Relaxed structures from a DFT study of these cases:
- a 2-atom Au cluster on Ag(111)
- a single Au adatom on Ag(111)
- a 3-atom Au cluster on Ag(111)
- a 4-atom Au cluster on Ag(111)
- a 5-atom Au cluster on Ag(111)
- a 6-atom Au cluster on Ag(111)

They can include metastable forms and reference structures, such as a clean host or a free molecule. Learned potentials proposed many of the starting structures, and made any amorphous part.

A slab (Ag64Au3), relaxed in r2SCAN+rVV10 with the first 32 atoms held:
67
Lattice="11.5315 0 0 5.7657 9.9866 0 0 0 25.6" pbc="T T F"
Ag 1.441 0.832 2
Ag 4.324 0.832 2
Ag 7.207 0.832 2
Ag 10.09 0.832 2
Ag 2.883 3.329 2
Ag 5.766 3.329 2
Ag 8.649 3.329 2
Ag 11.532 3.329 2
Ag 4.324 5.826 2
Ag 7.207 5.826 2
Ag 10.09 5.826 2
Ag 12.973 5.826 2
Ag 5.766 8.322 2
Ag 8.649 8.322 2
Ag 11.532 8.322 2
Ag 14.414 8.322 2
Ag 2.883 1.664 4.354
Ag 5.766 1.664 4.354
Ag 8.649 1.664 4.354
Ag 11.532 1.664 4.354
Ag 4.324 4.161 4.354
Ag 7.207 4.161 4.354
Ag 10.09 4.161 4.354
Ag 12.973 4.161 4.354
Ag 5.766 6.658 4.354
Ag 8.649 6.658 4.354
Ag 11.532 6.658 4.354
Ag 14.414 6.658 4.354
Ag 7.207 9.154 4.354
Ag 10.09 9.154 4.354
Ag 12.973 9.154 4.354
Ag 15.856 9.154 4.354
Ag 11.528 0.007 6.66
Ag 4.321 2.502 6.687
Ag 7.203 2.501 6.685
Ag 10.089 2.502 6.679
Ag 12.968 2.503 6.681
Ag 5.763 4.982 6.668
Ag 8.651 4.988 6.672
Ag 11.528 4.995 6.707
Ag 14.405 4.988 6.671
Ag 7.206 7.494 6.665
Ag 10.084 7.47 6.695
Ag 12.972 7.471 6.695
Ag 15.85 7.495 6.665
Ag 8.647 9.985 6.668
Ag 11.528 9.976 6.666
Ag 14.409 9.984 6.669
Ag 4.328 5.889 8.94
Ag 7.196 5.89 8.942
Ag 1.435 0.82 9.005
Ag 4.324 0.807 9.004
Ag 7.199 0.805 9.004
Ag 10.09 0.817 9.005
Ag 2.858 3.273 9.014
Ag 5.763 3.28 9.033
Ag 8.668 3.269 9.01
Ag 8.654 8.337 9.02
Ag 11.526 8.316 9.01
Ag 14.4 8.335 9.022
Ag 5.762 8.359 9.007
Ag 11.528 3.318 9.057
Ag 10.102 5.824 9.082
Ag 12.949 5.825 9.08
Au 8.45 4.944 11.143
Au 3.067 4.956 11.143
Au 5.759 5.016 11.196

A slab (Ag64Au3), relaxed in r2SCAN+rVV10 with the first 32 atoms held:
67
Lattice="11.5315 0 0 5.7657 9.9866 0 0 0 25.6" pbc="T T F"
Ag 1.441 0.832 2
Ag 4.324 0.832 2
Ag 7.207 0.832 2
Ag 10.09 0.832 2
Ag 2.883 3.329 2
Ag 5.766 3.329 2
Ag 8.649 3.329 2
Ag 11.532 3.329 2
Ag 4.324 5.826 2
Ag 7.207 5.826 2
Ag 10.09 5.826 2
Ag 12.973 5.826 2
Ag 5.766 8.322 2
Ag 8.649 8.322 2
Ag 11.532 8.322 2
Ag 14.414 8.322 2
Ag 2.883 1.664 4.354
Ag 5.766 1.664 4.354
Ag 8.649 1.664 4.354
Ag 11.532 1.664 4.354
Ag 4.324 4.161 4.354
Ag 7.207 4.161 4.354
Ag 10.09 4.161 4.354
Ag 12.973 4.161 4.354
Ag 5.766 6.658 4.354
Ag 8.649 6.658 4.354
Ag 11.532 6.658 4.354
Ag 14.414 6.658 4.354
Ag 7.207 9.154 4.354
Ag 10.09 9.154 4.354
Ag 12.973 9.154 4.354
Ag 15.856 9.154 4.354
Ag 2.878 0 6.674
Ag 8.647 0 6.673
Ag 1.442 2.495 6.672
Ag 4.313 2.497 6.678
Ag 7.213 2.497 6.678
Ag 10.083 2.495 6.671
Ag 2.884 4.988 6.673
Ag 5.763 4.991 6.701
Ag 8.641 4.988 6.673
Ag 11.528 4.995 6.673
Ag 4.32 7.481 6.686
Ag 7.205 7.481 6.687
Ag 10.084 7.482 6.682
Ag 12.972 7.482 6.683
Ag 11.528 9.985 6.663
Ag 17.294 9.985 6.689
Ag 1.449 0.823 9.024
Ag 4.328 0.82 9.01
Ag 7.197 0.82 9.009
Ag 10.075 0.822 9.023
Ag 2.932 3.313 9.032
Ag 5.763 3.317 9.011
Ag 8.593 3.314 9.033
Ag 11.527 3.274 8.957
Ag 4.319 5.821 9.05
Ag 10.062 5.869 9.007
Ag 12.993 5.868 9.009
Ag 5.762 8.316 9.025
Ag 8.637 8.335 9.017
Ag 11.528 8.334 9.005
Ag 14.419 8.335 9.017
Ag 7.205 5.821 9.05
Au 10.071 4.16 11.119
Au 12.986 4.155 11.119
Au 11.528 4.151 13.295

A slab (Ag64Au3), relaxed in r2SCAN+rVV10 with the first 32 atoms held:
67
Lattice="11.5315 0 0 5.7657 9.9866 0 0 0 25.6" pbc="T T F"
Ag 1.441 0.832 2
Ag 4.324 0.832 2
Ag 7.207 0.832 2
Ag 10.09 0.832 2
Ag 2.883 3.329 2
Ag 5.766 3.329 2
Ag 8.649 3.329 2
Ag 11.532 3.329 2
Ag 4.324 5.826 2
Ag 7.207 5.826 2
Ag 10.09 5.826 2
Ag 12.973 5.826 2
Ag 5.766 8.322 2
Ag 8.649 8.322 2
Ag 11.532 8.322 2
Ag 14.414 8.322 2
Ag 2.883 1.664 4.354
Ag 5.766 1.664 4.354
Ag 8.649 1.664 4.354
Ag 11.532 1.664 4.354
Ag 4.324 4.161 4.354
Ag 7.207 4.161 4.354
Ag 10.09 4.161 4.354
Ag 12.973 4.161 4.354
Ag 5.766 6.658 4.354
Ag 8.649 6.658 4.354
Ag 11.532 6.658 4.354
Ag 14.414 6.658 4.354
Ag 7.207 9.154 4.354
Ag 10.09 9.154 4.354
Ag 12.973 9.154 4.354
Ag 15.856 9.154 4.354
Ag 11.529 0 6.674
Ag 1.449 2.504 6.697
Ag 4.322 2.498 6.679
Ag 7.199 2.499 6.676
Ag 10.091 2.495 6.684
Ag 2.894 4.985 6.651
Ag 5.761 4.992 6.68
Ag 8.655 4.998 6.686
Ag 11.512 4.986 6.656
Ag 4.32 7.476 6.698
Ag 7.208 7.491 6.688
Ag 10.088 7.49 6.679
Ag 12.969 7.508 6.656
Ag 8.647 9.982 6.688
Ag 11.529 9.975 6.687
Ag 14.415 9.984 6.684
Ag 12.979 5.822 8.856
Ag 1.436 0.829 9.017
Ag 4.321 0.834 9.007
Ag 7.208 0.836 9.013
Ag 10.09 0.83 9.022
Ag 5.773 3.322 9.04
Ag 8.644 3.322 9.013
Ag 11.525 3.33 9.037
Ag 7.201 5.824 9.007
Ag 10.044 5.826 9.047
Ag 5.764 8.326 9.017
Ag 8.643 8.323 9.041
Ag 14.409 8.325 9.037
Ag 2.909 3.3 9.053
Ag 4.359 5.814 9.056
Ag 11.507 8.356 9.051
Au 14.261 5.076 11.123
Au 11.67 6.569 11.106
Au 12.94 5.805 13.263

A slab (Ag64Au3), relaxed in RPBE with the first 32 atoms held:
67
Lattice="11.9102 0 0 5.9551 10.3145 0 0 0 26.4407" pbc="T T F"
Ag 1.488 0.859 2.066
Ag 4.466 0.859 2.066
Ag 7.444 0.859 2.066
Ag 10.421 0.859 2.066
Ag 2.978 3.438 2.066
Ag 5.955 3.438 2.066
Ag 8.933 3.438 2.066
Ag 11.911 3.438 2.066
Ag 4.466 6.017 2.066
Ag 7.444 6.017 2.066
Ag 10.421 6.017 2.066
Ag 13.399 6.017 2.066
Ag 5.955 8.595 2.066
Ag 8.933 8.595 2.066
Ag 11.911 8.595 2.066
Ag 14.887 8.595 2.066
Ag 2.978 1.719 4.497
Ag 5.955 1.719 4.497
Ag 8.933 1.719 4.497
Ag 11.911 1.719 4.497
Ag 4.466 4.298 4.497
Ag 7.444 4.298 4.497
Ag 10.421 4.298 4.497
Ag 13.399 4.298 4.497
Ag 5.955 6.877 4.497
Ag 8.933 6.877 4.497
Ag 11.911 6.877 4.497
Ag 14.887 6.877 4.497
Ag 7.444 9.455 4.497
Ag 10.421 9.455 4.497
Ag 13.399 9.455 4.497
Ag 16.377 9.455 4.497
Ag 2.985 -0.001 6.871
Ag 5.963 0.006 6.866
Ag 8.927 0.006 6.866
Ag 11.904 -0.001 6.871
Ag 4.476 2.588 6.889
Ag 7.445 2.607 6.931
Ag 10.413 2.588 6.889
Ag 13.4 2.585 6.881
Ag 2.976 5.154 6.888
Ag 5.952 5.151 6.902
Ag 8.938 5.151 6.902
Ag 11.913 5.154 6.888
Ag 4.466 7.721 6.89
Ag 7.445 7.731 6.887
Ag 10.423 7.721 6.89
Ag 13.4 7.723 6.893
Ag 1.49 0.814 9.267
Ag 4.482 0.839 9.276
Ag 10.408 0.839 9.276
Ag 7.445 0.864 9.282
Ag 2.966 3.369 9.252
Ag 11.924 3.369 9.252
Ag 7.445 6.026 9.312
Ag 4.49 6.07 9.307
Ag 10.399 6.07 9.307
Ag 13.4 6.067 9.31
Ag 5.959 8.605 9.285
Ag 8.931 8.605 9.285
Ag 11.914 8.621 9.277
Ag 14.886 8.621 9.277
Ag 5.963 3.443 9.389
Ag 8.927 3.443 9.389
Au 4.24 4.36 11.509
Au 10.65 4.36 11.509
Au 13.4 4.308 11.561

A slab (Ag64Au3), relaxed in PBEsol with the first 32 atoms held:
67
Lattice="11.467 0 0 5.7335 9.9307 0 0 0 25.4569" pbc="T T F"
Ag 1.433 0.827 1.989
Ag 4.3 0.827 1.989
Ag 7.167 0.827 1.989
Ag 10.034 0.827 1.989
Ag 2.867 3.31 1.989
Ag 5.734 3.31 1.989
Ag 8.601 3.31 1.989
Ag 11.467 3.31 1.989
Ag 4.3 5.793 1.989
Ag 7.167 5.793 1.989
Ag 10.034 5.793 1.989
Ag 12.901 5.793 1.989
Ag 5.734 8.275 1.989
Ag 8.601 8.275 1.989
Ag 11.467 8.275 1.989
Ag 14.333 8.275 1.989
Ag 2.867 1.655 4.33
Ag 5.734 1.655 4.33
Ag 8.601 1.655 4.33
Ag 11.467 1.655 4.33
Ag 4.3 4.138 4.33
Ag 7.167 4.138 4.33
Ag 10.034 4.138 4.33
Ag 12.901 4.138 4.33
Ag 5.734 6.621 4.33
Ag 8.601 6.621 4.33
Ag 11.467 6.621 4.33
Ag 14.333 6.621 4.33
Ag 7.167 9.103 4.33
Ag 10.034 9.103 4.33
Ag 12.9 9.103 4.33
Ag 15.767 9.103 4.33
Ag 2.871 0 6.63
Ag 5.737 0.004 6.624
Ag 8.595 0.004 6.624
Ag 11.461 -0.001 6.63
Ag 1.433 2.479 6.619
Ag 4.313 2.486 6.632
Ag 10.02 2.486 6.632
Ag 11.468 4.964 6.636
Ag 14.331 4.964 6.636
Ag 4.299 7.439 6.639
Ag 7.166 7.441 6.645
Ag 10.034 7.439 6.639
Ag 12.9 7.438 6.644
Ag 7.166 2.501 6.666
Ag 5.731 4.96 6.653
Ag 8.602 4.96 6.653
Ag 1.432 0.787 8.943
Ag 4.312 0.812 8.949
Ag 7.166 0.827 8.946
Ag 10.02 0.812 8.949
Ag 2.857 3.239 8.893
Ag 11.475 3.239 8.893
Ag 5.736 8.284 8.95
Ag 8.596 8.284 8.95
Ag 11.468 8.3 8.943
Ag 14.331 8.3 8.943
Ag 5.748 3.306 9.023
Ag 8.584 3.306 9.023
Ag 4.314 5.85 8.96
Ag 7.166 5.793 8.985
Ag 10.018 5.85 8.959
Ag 12.899 5.842 8.972
Au 12.899 4.119 11.118
Au 4.108 4.183 11.075
Au 10.224 4.184 11.075

A slab (Ag64Au3), relaxed in RPBE with the first 32 atoms held:
67
Lattice="11.9102 0 0 5.9551 10.3145 0 0 0 26.4407" pbc="T T F"
Ag 1.488 0.859 2.066
Ag 4.466 0.859 2.066
Ag 7.444 0.859 2.066
Ag 10.421 0.859 2.066
Ag 2.978 3.438 2.066
Ag 5.955 3.438 2.066
Ag 8.933 3.438 2.066
Ag 11.911 3.438 2.066
Ag 4.466 6.017 2.066
Ag 7.444 6.017 2.066
Ag 10.421 6.017 2.066
Ag 13.399 6.017 2.066
Ag 5.955 8.595 2.066
Ag 8.933 8.595 2.066
Ag 11.911 8.595 2.066
Ag 14.887 8.595 2.066
Ag 2.978 1.719 4.497
Ag 5.955 1.719 4.497
Ag 8.933 1.719 4.497
Ag 11.911 1.719 4.497
Ag 4.466 4.298 4.497
Ag 7.444 4.298 4.497
Ag 10.421 4.298 4.497
Ag 13.399 4.298 4.497
Ag 5.955 6.877 4.497
Ag 8.933 6.877 4.497
Ag 11.911 6.877 4.497
Ag 14.887 6.877 4.497
Ag 7.444 9.455 4.497
Ag 10.421 9.455 4.497
Ag 13.399 9.455 4.497
Ag 16.377 9.455 4.497
Ag 0.001 0.003 6.892
Ag 2.979 0.005 6.877
Ag 5.956 0.002 6.868
Ag 8.932 0.005 6.877
Ag 4.445 2.588 6.9
Ag 7.467 2.588 6.9
Ag 10.424 2.588 6.893
Ag 13.398 2.588 6.893
Ag 2.981 5.151 6.884
Ag 5.956 5.156 6.904
Ag 8.931 5.151 6.884
Ag 11.911 5.16 6.891
Ag 4.464 7.729 6.89
Ag 7.448 7.729 6.89
Ag 10.42 7.718 6.898
Ag 13.402 7.718 6.899
Ag 1.503 0.848 9.289
Ag 10.409 0.848 9.289
Ag 4.473 0.854 9.286
Ag 7.439 0.854 9.286
Ag 5.956 3.428 9.283
Ag 11.911 3.394 9.278
Ag 4.472 6.02 9.318
Ag 7.44 6.02 9.318
Ag 10.385 6.047 9.312
Ag 13.436 6.047 9.312
Ag 5.956 8.595 9.3
Ag 8.928 8.611 9.29
Ag 11.911 8.607 9.277
Ag 14.894 8.611 9.29
Ag 3.015 3.44 9.363
Ag 8.897 3.44 9.362
Au 10.424 4.314 11.508
Au 13.396 4.315 11.508
Au 11.91 4.343 13.749

A slab (Ag64Au3), relaxed in PBEsol with the first 32 atoms held:
67
Lattice="11.467 0 0 5.7335 9.9307 0 0 0 25.4569" pbc="T T F"
Ag 1.433 0.827 1.989
Ag 4.3 0.827 1.989
Ag 7.167 0.827 1.989
Ag 10.034 0.827 1.989
Ag 2.867 3.31 1.989
Ag 5.734 3.31 1.989
Ag 8.601 3.31 1.989
Ag 11.467 3.31 1.989
Ag 4.3 5.793 1.989
Ag 7.167 5.793 1.989
Ag 10.034 5.793 1.989
Ag 12.901 5.793 1.989
Ag 5.734 8.275 1.989
Ag 8.601 8.275 1.989
Ag 11.467 8.275 1.989
Ag 14.333 8.275 1.989
Ag 2.867 1.655 4.33
Ag 5.734 1.655 4.33
Ag 8.601 1.655 4.33
Ag 11.467 1.655 4.33
Ag 4.3 4.138 4.33
Ag 7.167 4.138 4.33
Ag 10.034 4.138 4.33
Ag 12.901 4.138 4.33
Ag 5.734 6.621 4.33
Ag 8.601 6.621 4.33
Ag 11.467 6.621 4.33
Ag 14.333 6.621 4.33
Ag 7.167 9.103 4.33
Ag 10.034 9.103 4.33
Ag 12.9 9.103 4.33
Ag 15.767 9.103 4.33
Ag 0 0.001 6.646
Ag 2.866 0.001 6.633
Ag 5.733 0.001 6.623
Ag 8.6 0.001 6.633
Ag 1.437 2.483 6.633
Ag 4.291 2.486 6.641
Ag 7.176 2.486 6.641
Ag 10.029 2.483 6.633
Ag 2.869 4.96 6.636
Ag 8.597 4.96 6.635
Ag 11.467 4.968 6.634
Ag 4.299 7.441 6.645
Ag 7.168 7.441 6.646
Ag 10.031 7.44 6.642
Ag 12.902 7.44 6.643
Ag 5.733 4.965 6.658
Ag 4.307 0.818 8.948
Ag 7.16 0.818 8.948
Ag 5.733 3.3 8.95
Ag 11.466 3.258 8.905
Ag 11.467 8.29 8.941
Ag 1.445 0.818 8.958
Ag 10.022 0.818 8.957
Ag 2.913 3.3 8.989
Ag 8.554 3.3 8.989
Ag 4.298 5.79 8.984
Ag 7.168 5.79 8.984
Ag 10.01 5.834 8.955
Ag 12.922 5.833 8.956
Ag 5.733 8.271 8.961
Ag 8.593 8.289 8.955
Ag 14.34 8.289 8.955
Au 10.041 4.141 11.067
Au 12.892 4.139 11.067
Au 11.466 4.138 13.255

A slab (Ag64Au4), relaxed in r2SCAN+rVV10 with the first 32 atoms held:
68
Lattice="11.5315 0 0 5.7657 9.9866 0 0 0 25.6" pbc="T T F"
Ag 1.441 0.832 2
Ag 4.324 0.832 2
Ag 7.207 0.832 2
Ag 10.09 0.832 2
Ag 2.883 3.329 2
Ag 5.766 3.329 2
Ag 8.649 3.329 2
Ag 11.532 3.329 2
Ag 4.324 5.826 2
Ag 7.207 5.826 2
Ag 10.09 5.826 2
Ag 12.973 5.826 2
Ag 5.766 8.322 2
Ag 8.649 8.322 2
Ag 11.532 8.322 2
Ag 14.414 8.322 2
Ag 2.883 1.664 4.354
Ag 5.766 1.664 4.354
Ag 8.649 1.664 4.354
Ag 11.532 1.664 4.354
Ag 4.324 4.161 4.354
Ag 7.207 4.161 4.354
Ag 10.09 4.161 4.354
Ag 12.973 4.161 4.354
Ag 5.766 6.658 4.354
Ag 8.649 6.658 4.354
Ag 11.532 6.658 4.354
Ag 14.414 6.658 4.354
Ag 7.207 9.154 4.354
Ag 10.09 9.154 4.354
Ag 12.973 9.154 4.354
Ag 15.856 9.154 4.354
Ag 2.886 0.004 6.687
Ag 4.326 2.492 6.689
Ag 7.204 2.509 6.665
Ag 10.083 2.5 6.675
Ag 12.968 2.494 6.697
Ag 5.76 4.984 6.687
Ag 8.641 4.987 6.676
Ag 11.527 4.993 6.68
Ag 14.411 4.993 6.697
Ag 4.327 7.488 6.673
Ag 7.192 7.495 6.672
Ag 10.089 7.494 6.676
Ag 12.963 7.489 6.675
Ag 5.766 9.98 6.673
Ag 11.516 9.978 6.666
Ag 14.423 9.978 6.662
Ag 7.204 0.83 8.877
Ag 1.442 0.825 9.031
Ag 4.265 0.817 9.048
Ag 10.165 0.888 8.967
Ag 2.882 3.325 9.044
Ag 11.537 3.348 9.036
Ag 5.744 3.382 9.047
Ag 8.653 3.391 9.047
Ag 4.326 5.822 9.032
Ag 7.207 5.837 9.003
Ag 10.079 5.827 9.004
Ag 12.955 5.804 9.036
Ag 14.399 8.222 8.967
Ag 8.635 8.31 9.002
Ag 11.476 8.28 9.047
Ag 5.798 8.299 9.057
Au 5.858 1.608 11.128
Au 15.774 9.197 11.126
Au 8.643 1.646 11.167
Au 12.981 9.163 11.166

A slab (Ag64Au4), relaxed in r2SCAN+rVV10 with the first 32 atoms held:
68
Lattice="11.5315 0 0 5.7657 9.9866 0 0 0 25.6" pbc="T T F"
Ag 1.441 0.832 2
Ag 4.324 0.832 2
Ag 7.207 0.832 2
Ag 10.09 0.832 2
Ag 2.883 3.329 2
Ag 5.766 3.329 2
Ag 8.649 3.329 2
Ag 11.532 3.329 2
Ag 4.324 5.826 2
Ag 7.207 5.826 2
Ag 10.09 5.826 2
Ag 12.973 5.826 2
Ag 5.766 8.322 2
Ag 8.649 8.322 2
Ag 11.532 8.322 2
Ag 14.414 8.322 2
Ag 2.883 1.664 4.354
Ag 5.766 1.664 4.354
Ag 8.649 1.664 4.354
Ag 11.532 1.664 4.354
Ag 4.324 4.161 4.354
Ag 7.207 4.161 4.354
Ag 10.09 4.161 4.354
Ag 12.973 4.161 4.354
Ag 5.766 6.658 4.354
Ag 8.649 6.658 4.354
Ag 11.532 6.658 4.354
Ag 14.414 6.658 4.354
Ag 7.207 9.154 4.354
Ag 10.09 9.154 4.354
Ag 12.973 9.154 4.354
Ag 15.856 9.154 4.354
Ag 8.648 0.016 6.708
Ag 11.514 0.001 6.668
Ag 1.443 2.5 6.679
Ag 4.321 2.503 6.673
Ag 7.205 2.494 6.695
Ag 10.088 2.491 6.694
Ag 2.882 4.978 6.688
Ag 5.764 4.985 6.674
Ag 8.651 4.989 6.701
Ag 11.526 4.994 6.687
Ag 7.211 7.494 6.679
Ag 10.092 7.493 6.674
Ag 12.969 7.495 6.672
Ag 15.849 7.488 6.66
Ag 8.641 9.976 6.653
Ag 11.55 9.982 6.667
Ag 1.433 0.765 8.934
Ag 4.315 0.818 8.885
Ag 5.784 3.395 9.027
Ag 11.511 3.396 9.007
Ag 4.32 5.84 9.005
Ag 7.198 5.824 9.011
Ag 10.084 5.842 9.046
Ag 12.989 5.832 9.007
Ag 5.741 8.304 9.007
Ag 8.61 8.253 9.027
Ag 11.579 8.27 9.024
Ag 14.425 8.317 9.007
Ag 7.24 0.832 9.074
Ag 10.072 0.828 9.083
Ag 8.647 3.33 9.061
Ag 2.877 3.365 9.073
Au 5.597 1.699 11.137
Au 11.716 1.735 11.131
Au 10.093 9.162 11.121
Au 2.863 1.553 11.228

A slab (Ag64Au4), relaxed in r2SCAN+rVV10 with the first 32 atoms held:
68
Lattice="11.5315 0 0 5.7657 9.9866 0 0 0 25.6" pbc="T T F"
Ag 1.441 0.832 2
Ag 4.324 0.832 2
Ag 7.207 0.832 2
Ag 10.09 0.832 2
Ag 2.883 3.329 2
Ag 5.766 3.329 2
Ag 8.649 3.329 2
Ag 11.532 3.329 2
Ag 4.324 5.826 2
Ag 7.207 5.826 2
Ag 10.09 5.826 2
Ag 12.973 5.826 2
Ag 5.766 8.322 2
Ag 8.649 8.322 2
Ag 11.532 8.322 2
Ag 14.414 8.322 2
Ag 2.883 1.664 4.354
Ag 5.766 1.664 4.354
Ag 8.649 1.664 4.354
Ag 11.532 1.664 4.354
Ag 4.324 4.161 4.354
Ag 7.207 4.161 4.354
Ag 10.09 4.161 4.354
Ag 12.973 4.161 4.354
Ag 5.766 6.658 4.354
Ag 8.649 6.658 4.354
Ag 11.532 6.658 4.354
Ag 14.414 6.658 4.354
Ag 7.207 9.154 4.354
Ag 10.09 9.154 4.354
Ag 12.973 9.154 4.354
Ag 15.856 9.154 4.354
Ag 8.632 4.982 6.648
Ag 0.005 0.007 6.692
Ag 5.768 0.005 6.675
Ag 8.656 0.005 6.677
Ag 1.449 2.504 6.681
Ag 4.316 2.501 6.692
Ag 7.221 2.504 6.684
Ag 10.094 2.502 6.68
Ag 2.893 4.991 6.68
Ag 5.772 5.003 6.7
Ag 11.552 4.989 6.661
Ag 4.326 7.487 6.683
Ag 7.23 7.492 6.705
Ag 10.093 7.516 6.651
Ag 12.968 7.495 6.694
Ag 8.653 9.985 6.695
Ag 10.062 5.851 8.838
Ag 1.45 0.838 9.026
Ag 4.337 0.837 9.037
Ag 7.213 0.837 9.005
Ag 10.084 0.825 9.03
Ag 5.773 3.33 9.012
Ag 11.525 3.264 8.994
Ag 4.333 5.829 9.043
Ag 13.007 5.888 9.003
Ag 5.768 8.324 9.018
Ag 14.431 8.342 9.02
Ag 11.55 8.375 9.038
Ag 2.927 3.315 9.065
Ag 8.615 3.304 9.065
Ag 7.218 5.825 9.066
Ag 8.635 8.362 9.092
Au 12.965 4.214 11.135
Au 10.07 4.358 11.098
Au 10.133 7.305 11.124
Au 11.589 5.804 12.783

A slab (Ag64Au4), relaxed in r2SCAN+rVV10 with the first 32 atoms held:
68
Lattice="11.5315 0 0 5.7657 9.9866 0 0 0 25.6" pbc="T T F"
Ag 1.441 0.832 2
Ag 4.324 0.832 2
Ag 7.207 0.832 2
Ag 10.09 0.832 2
Ag 2.883 3.329 2
Ag 5.766 3.329 2
Ag 8.649 3.329 2
Ag 11.532 3.329 2
Ag 4.324 5.826 2
Ag 7.207 5.826 2
Ag 10.09 5.826 2
Ag 12.973 5.826 2
Ag 5.766 8.322 2
Ag 8.649 8.322 2
Ag 11.532 8.322 2
Ag 14.414 8.322 2
Ag 2.883 1.664 4.354
Ag 5.766 1.664 4.354
Ag 8.649 1.664 4.354
Ag 11.532 1.664 4.354
Ag 4.324 4.161 4.354
Ag 7.207 4.161 4.354
Ag 10.09 4.161 4.354
Ag 12.973 4.161 4.354
Ag 5.766 6.658 4.354
Ag 8.649 6.658 4.354
Ag 11.532 6.658 4.354
Ag 14.414 6.658 4.354
Ag 7.207 9.154 4.354
Ag 10.09 9.154 4.354
Ag 12.973 9.154 4.354
Ag 15.856 9.154 4.354
Ag 2.871 0.004 6.677
Ag 5.774 0.004 6.677
Ag 1.441 2.496 6.677
Ag 4.322 2.498 6.698
Ag 7.204 2.496 6.676
Ag 10.088 2.505 6.666
Ag 2.883 4.991 6.698
Ag 5.762 4.991 6.699
Ag 8.647 4.981 6.676
Ag 11.529 4.98 6.677
Ag 4.322 7.487 6.676
Ag 7.196 7.495 6.676
Ag 10.088 7.489 6.654
Ag 12.981 7.495 6.677
Ag 5.772 9.981 6.666
Ag 14.404 9.98 6.666
Ag 10.086 0.83 8.908
Ag 1.496 0.824 9.03
Ag 4.322 0.824 9.008
Ag 7.148 0.824 9.028
Ag 8.623 3.38 9.027
Ag 11.552 3.379 9.03
Ag 7.21 5.827 9.009
Ag 10.088 5.839 8.998
Ag 12.965 5.827 9.008
Ag 5.798 8.274 9.028
Ag 8.659 8.313 8.998
Ag 11.517 8.313 8.997
Ag 14.378 8.274 9.028
Ag 2.879 3.326 9.052
Ag 5.765 3.326 9.053
Ag 4.322 5.826 9.053
Au 8.621 1.679 11.132
Au 11.551 1.675 11.133
Au 15.854 9.123 11.132
Au 10.084 0.829 13.223

A slab (Ag64Au4), relaxed in RPBE with the first 32 atoms held:
68
Lattice="11.9102 0 0 5.9551 10.3145 0 0 0 26.4407" pbc="T T F"
Ag 1.488 0.859 2.066
Ag 4.466 0.859 2.066
Ag 7.444 0.859 2.066
Ag 10.421 0.859 2.066
Ag 2.978 3.438 2.066
Ag 5.955 3.438 2.066
Ag 8.933 3.438 2.066
Ag 11.911 3.438 2.066
Ag 4.466 6.017 2.066
Ag 7.444 6.017 2.066
Ag 10.421 6.017 2.066
Ag 13.399 6.017 2.066
Ag 5.955 8.595 2.066
Ag 8.933 8.595 2.066
Ag 11.911 8.595 2.066
Ag 14.887 8.595 2.066
Ag 2.978 1.719 4.497
Ag 5.955 1.719 4.497
Ag 8.933 1.719 4.497
Ag 11.911 1.719 4.497
Ag 4.466 4.298 4.497
Ag 7.444 4.298 4.497
Ag 10.421 4.298 4.497
Ag 13.399 4.298 4.497
Ag 5.955 6.877 4.497
Ag 8.933 6.877 4.497
Ag 11.911 6.877 4.497
Ag 14.887 6.877 4.497
Ag 7.444 9.455 4.497
Ag 10.421 9.455 4.497
Ag 13.399 9.455 4.497
Ag 16.377 9.455 4.497
Ag 2.993 0.009 6.896
Ag 1.488 2.577 6.895
Ag 4.476 2.573 6.896
Ag 7.445 2.585 6.884
Ag 10.415 2.574 6.891
Ag 5.956 5.14 6.896
Ag 8.928 5.143 6.886
Ag 2.979 5.16 6.895
Ag 11.906 5.16 6.877
Ag 7.422 7.749 6.884
Ag 10.432 7.748 6.886
Ag 13.4 7.744 6.892
Ag 16.377 7.745 6.891
Ag 11.905 10.311 6.884
Ag 14.895 10.311 6.888
Ag 17.858 10.311 6.891
Ag 7.437 0.864 9.184
Ag 1.5 0.857 9.289
Ag 4.414 0.858 9.346
Ag 10.506 0.924 9.282
Ag 2.976 3.439 9.308
Ag 5.931 3.485 9.346
Ag 8.949 3.496 9.347
Ag 11.926 3.465 9.294
Ag 4.475 6.009 9.289
Ag 7.447 6.03 9.268
Ag 10.413 6.022 9.268
Ag 13.384 5.991 9.294
Ag 14.874 8.491 9.282
Ag 8.923 8.587 9.268
Ag 11.869 8.553 9.347
Ag 5.977 8.583 9.37
Au 6.056 1.662 11.494
Au 8.913 1.699 11.529
Au 13.407 9.483 11.529
Au 16.272 9.516 11.497
